Relaxed surfaces of NdNiAl4Ge2 (R-3m)

Miller indices refer to the conventional cell with roughly a = 4.1 Å, c = 31.4 Å. A slab's termination, or an adsorbate's site, needn't be the most stable one. Unless it was free, the lattice is the bulk crystal's, which may come from another functional.

A (10-14) slab (16 Al, 8 Ge, 4 Nd and 4 Ni atoms), relaxed in r2SCAN:
32
Lattice="4.104 0 0 0 11.4697 0 0 0 27.1968" pbc="T T F"
Al 0 2.081 8.025
Ge 2.052 3.521 8.27
Al 2.052 10.342 8.255
Nd 0 5.648 8.732
Ge 2.052 7.871 8.835
Ni 0 11.423 8.909
Al 2.052 1.116 9.632
Al 0 9.161 9.754
Al 2.052 3.617 10.923
Al 0 0.312 11.265
Ge 0 5.012 11.6
Nd 2.052 7.217 11.92
Ni 2.052 1.464 12.03
Ge 0 9.356 12.352
Al 0 2.583 12.761
Al 2.052 10.748 13.019
Al 0 5.127 14.178
Al 2.052 1.823 14.436
Ge 2.052 6.519 14.845
Ni 0 2.941 15.167
Nd 0 8.658 15.276
Ge 2.052 10.863 15.597
Al 2.052 4.094 15.932
Al 0 0.788 16.274
Al 2.052 6.714 17.443
Al 0 3.29 17.565
Ni 2.052 4.452 18.288
Ge 0 8.004 18.362
Nd 2.052 10.227 18.465
Ge 0 0.884 18.927
Al 0 5.533 18.942
Al 2.052 2.324 19.172

A (10-17) slab (16 Al, 8 Ge, 4 Nd and 4 Ni atoms), relaxed in r2SCAN with the first 12 atoms held:
32
Lattice="4.104 0 0 -2.052 13.3368 0 0 0 25.9977" pbc="T T F"
Al 0 9.263 10.862
Ge 2.052 3.369 11.003
Al 0 12.068 11.66
Ni 0 0 12.165
Al 2.052 1.268 12.671
Ge 0 9.968 13.327
Al 2.052 4.074 13.469
Nd 2.052 7.773 13.557
Al 2.052 11.473 13.645
Ge 0 5.579 13.787
Al 0 0.942 14.443
Ni 2.052 2.21 14.949
Ge 0 5.543 7.623
Ge 0 1.171 8.048
Nd 2.052 3.372 8
Al 0 13.066 8.149
Al 2.052 6.751 8.246
Al 2.052 9.928 8.958
Ni 0 11.144 9.434
Al 2.052 12.438 9.911
Ge 2.052 7.777 10.54
Al 0 1.851 10.622
Nd 0 5.55 10.758
Al 0 3.471 15.402
Al 2.052 0.294 16.245
Al 0 6.441 16.206
Nd 0 10.071 16.269
Ge 2.052 12.208 16.26
Ge 2.052 7.917 16.737
Al 2.052 3.105 17.165
Ni 0 4.434 17.548
Al 2.052 5.663 17.847

A (0001) slab (16 Al, 8 Ge, 4 Nd and 4 Ni atoms), relaxed in r2SCAN:
32
Lattice="4.104 0 0 0 7.1083 0 0 0 36.4099" pbc="T T F"
Nd 0 0.04 8.137
Ge 0 2.439 9.529
Ge 2.052 5.826 9.566
Al 2.052 1.186 10.571
Al 0 4.705 10.622
Al 0 2.353 12.235
Al 2.052 5.922 12.304
Ni 2.052 1.177 12.975
Ni 0 4.735 12.986
Al 0 0.001 13.663
Al 2.052 3.544 13.656
Al 2.052 1.183 15.354
Al 0 4.738 15.362
Ge 0 0.003 16.348
Ge 2.052 3.55 16.34
Nd 0 2.372 18.211
Nd 2.052 5.921 18.199
Ge 2.052 1.182 20.062
Ge 0 4.743 20.07
Al 2.052 3.555 21.048
Al 0 0.002 21.055
Al 2.052 1.184 22.747
Al 0 4.749 22.754
Ni 0 0.008 23.435
Ni 2.052 3.558 23.424
Al 0 2.371 24.106
Al 2.052 5.94 24.175
Al 2.052 3.588 25.788
Al 0 7.107 25.839
Ge 0 2.467 26.843
Ge 2.052 5.854 26.881
Nd 2.052 1.145 28.273

A (1 0 -1 10) slab (20 Al, 10 Ge, 5 Nd and 5 Ni atoms), relaxed in r2SCAN:
40
Lattice="4.104 0 0 0 15.7941 0 0 0 26.1481" pbc="T T F"
Ge 0 4.694 7.645
Al 2.052 6.058 7.964
Al 2.052 9.065 8.209
Nd 2.052 2.612 8.342
Ni 0 10.438 8.496
Ge 0 0.413 8.786
Al 2.052 11.744 8.761
Al 2.052 14.824 9.136
Ge 2.052 7.319 10.162
Al 0 8.858 10.205
Al 0 11.817 10.481
Nd 0 5.183 10.713
Ni 2.052 13.143 10.733
Al 0 14.479 11.03
Al 0 1.514 11.205
Ge 2.052 3.05 11.299
Ge 0 10.038 12.473
Al 2.052 11.563 12.54
Al 2.052 14.462 12.829
Ni 0 0 13.074
Nd 2.052 7.897 13.074
Al 2.052 1.332 13.319
Al 2.052 4.231 13.608
Ge 0 5.756 13.675
Ge 2.052 12.744 14.849
Al 0 14.28 14.943
Al 0 1.315 15.118
Ni 2.052 2.651 15.416
Nd 0 10.611 15.435
Al 0 3.977 15.667
Al 0 6.936 15.943
Ge 2.052 8.475 15.986
Al 2.052 0.97 17.012
Al 2.052 4.05 17.387
Ge 0 15.381 17.362
Ni 0 5.356 17.652
Nd 2.052 13.182 17.806
Al 2.052 6.729 17.939
Al 2.052 9.736 18.184
Ge 0 11.1 18.503
